Relaxed structures: Ni(111) on YAlO3(100) (orthorhombic perovskite structure)

The metal film is strained to fit the substrate, and the learned potential PET-MAD placed it. DFT then relaxed the substrate's upper half and the film's two nearest planes, with the rest of the film rigid.

The substrate's slab alone (24 Al, 72 O and 24 Y atoms), relaxed in r2SCAN+rVV10:
120
Lattice="0 5.1685 0 -22.0863 0 0 0 0 28.5165" pbc="T T F"
O -21.97 1.645 5.5
O -18.524 1.644 5.5
O -14.608 1.645 5.5
O -11.162 1.644 5.5
O -7.245 1.645 5.5
O -3.799 1.644 5.5
Y -16.566 2.442 6.146
Y -9.204 2.442 6.146
Y -1.841 2.442 6.146
O -20.247 4.74 6.19
O -12.885 4.74 6.19
O -5.522 4.74 6.19
O -16.566 0.217 6.425
O -9.203 0.217 6.425
O -1.841 0.217 6.425
Al -21.984 0.127 6.499
Al -18.509 0.127 6.499
Al -14.622 0.127 6.499
Al -11.147 0.127 6.499
Al -7.26 0.127 6.499
Al -3.785 0.127 6.499
Y -20.247 2.555 6.552
Y -12.885 2.555 6.552
Y -5.522 2.555 6.552
O -18.114 3.669 7.439
O -15.017 3.669 7.439
O -10.752 3.669 7.439
O -7.655 3.669 7.439
O -3.39 3.669 7.439
O -0.292 3.669 7.439
O -21.766 1.036 8.054
O -18.727 1.036 8.054
O -14.404 1.036 8.054
O -11.364 1.036 8.054
O -7.042 1.036 8.054
O -4.002 1.036 8.054
Y -16.565 5.053 8.748
Y -9.203 5.053 8.748
Y -1.841 5.053 8.748
O -20.246 3.032 8.93
O -12.884 3.032 8.93
O -5.522 3.032 8.93
Al -22.054 2.597 9.038
Al -18.438 2.597 9.038
Al -14.692 2.597 9.038
Al -11.076 2.597 9.038
Al -7.33 2.597 9.038
Al -3.714 2.597 9.038
O -16.565 2.171 9.087
O -9.203 2.171 9.087
O -1.841 2.171 9.087
Y -20.246 0.053 9.427
Y -12.884 0.053 9.427
Y -5.522 0.053 9.427
O -18.082 4.101 10.169
O -15.047 4.101 10.169
O -10.72 4.101 10.169
O -7.685 4.101 10.169
O -3.358 4.101 10.169
O -0.323 4.101 10.169
O -21.768 1.522 10.659
O -18.724 1.522 10.659
O -14.406 1.522 10.659
O -11.362 1.522 10.659
O -7.044 1.522 10.659
O -4 1.522 10.659
Y -16.565 2.634 11.377
Y -9.203 2.634 11.377
Y -1.841 2.634 11.377
O -20.246 4.752 11.712
O -12.884 4.752 11.712
O -5.522 4.752 11.712
Al -18.375 0.01 11.772
Al -14.756 0.01 11.772
Al -11.012 0.01 11.772
Al -7.394 0.01 11.772
Al -3.65 0.01 11.772
Al -0.031 0.01 11.772
O -16.565 0.443 11.88
O -9.203 0.443 11.88
O -1.841 0.443 11.88
Y -20.246 2.468 12.069
Y -12.884 2.468 12.069
Y -5.522 2.468 12.069
O -18.085 3.617 12.753
O -15.045 3.617 12.753
O -10.723 3.617 12.753
O -7.683 3.617 12.753
O -3.361 3.617 12.753
O -0.321 3.617 12.753
O -21.793 1.079 13.378
O -18.7 1.08 13.378
O -14.431 1.079 13.378
O -11.337 1.08 13.378
O -7.068 1.079 13.378
O -3.975 1.08 13.378
Al -18.302 2.709 14.31
Al -14.828 2.709 14.31
Al -10.94 2.709 14.31
Al -7.466 2.709 14.31
Al -3.577 2.709 14.31
Al -0.104 2.709 14.31
Y -16.565 5.138 14.257
Y -9.203 5.138 14.257
Y -1.841 5.138 14.257
O -20.246 2.803 14.386
O -12.884 2.803 14.386
O -5.522 2.803 14.386
O -16.565 2.153 14.617
O -9.203 2.153 14.617
O -1.841 2.153 14.617
Y -20.246 5.025 14.677
Y -12.884 5.025 14.677
Y -5.522 5.025 14.677
O -18.286 4.224 15.312
O -14.844 4.224 15.312
O -10.924 4.224 15.312
O -7.482 4.224 15.312
O -3.562 4.224 15.312
O -0.12 4.224 15.312

The strained film alone (80 Ni atoms), relaxed in r2SCAN+rVV10:
80
Lattice="0 5.1685 0 -22.0863 0 0 0 0 28.5165" pbc="T T F"
Ni -18.489 0.343 17.735
Ni -14.072 0.343 17.735
Ni -9.655 0.343 17.735
Ni -5.237 0.343 17.735
Ni -0.82 0.343 17.735
Ni -20.698 1.635 17.735
Ni -16.28 1.635 17.735
Ni -11.863 1.635 17.735
Ni -7.446 1.635 17.735
Ni -3.029 1.635 17.735
Ni -18.489 2.927 17.735
Ni -14.072 2.927 17.735
Ni -9.655 2.927 17.735
Ni -5.237 2.927 17.735
Ni -0.82 2.927 17.735
Ni -20.698 4.219 17.735
Ni -16.28 4.219 17.735
Ni -11.863 4.219 17.735
Ni -7.446 4.219 17.735
Ni -3.029 4.219 17.735
Ni -21.423 0.342 19.66
Ni -17.005 0.342 19.66
Ni -12.588 0.342 19.66
Ni -8.171 0.342 19.66
Ni -3.753 0.342 19.66
Ni -19.214 1.634 19.66
Ni -14.797 1.634 19.66
Ni -10.379 1.634 19.66
Ni -5.962 1.634 19.66
Ni -1.545 1.634 19.66
Ni -21.423 2.926 19.66
Ni -17.005 2.926 19.66
Ni -12.588 2.926 19.66
Ni -8.171 2.926 19.66
Ni -3.753 2.926 19.66
Ni -19.214 4.218 19.66
Ni -14.797 4.218 19.66
Ni -10.379 4.218 19.66
Ni -5.962 4.218 19.66
Ni -1.545 4.218 19.66
Ni -19.938 0.34 21.597
Ni -15.521 0.34 21.597
Ni -11.104 0.34 21.597
Ni -6.686 0.34 21.597
Ni -2.269 0.34 21.597
Ni -17.73 1.633 21.597
Ni -13.312 1.633 21.597
Ni -8.895 1.633 21.597
Ni -4.478 1.633 21.597
Ni -0.06 1.633 21.597
Ni -19.938 2.925 21.597
Ni -15.521 2.925 21.597
Ni -11.104 2.925 21.597
Ni -6.686 2.925 21.597
Ni -2.269 2.925 21.597
Ni -17.73 4.217 21.597
Ni -13.312 4.217 21.597
Ni -8.895 4.217 21.597
Ni -4.478 4.217 21.597
Ni -0.06 4.217 21.597
Ni -18.466 0.34 23.599
Ni -14.048 0.34 23.599
Ni -9.631 0.34 23.599
Ni -5.214 0.34 23.599
Ni -0.797 0.34 23.599
Ni -20.674 1.633 23.599
Ni -16.257 1.633 23.599
Ni -11.84 1.633 23.599
Ni -7.422 1.633 23.599
Ni -3.005 1.633 23.599
Ni -18.466 2.925 23.599
Ni -14.048 2.925 23.599
Ni -9.631 2.925 23.599
Ni -5.214 2.925 23.599
Ni -0.797 2.925 23.599
Ni -20.674 4.217 23.599
Ni -16.257 4.217 23.599
Ni -11.84 4.217 23.599
Ni -7.422 4.217 23.599
Ni -3.005 4.217 23.599
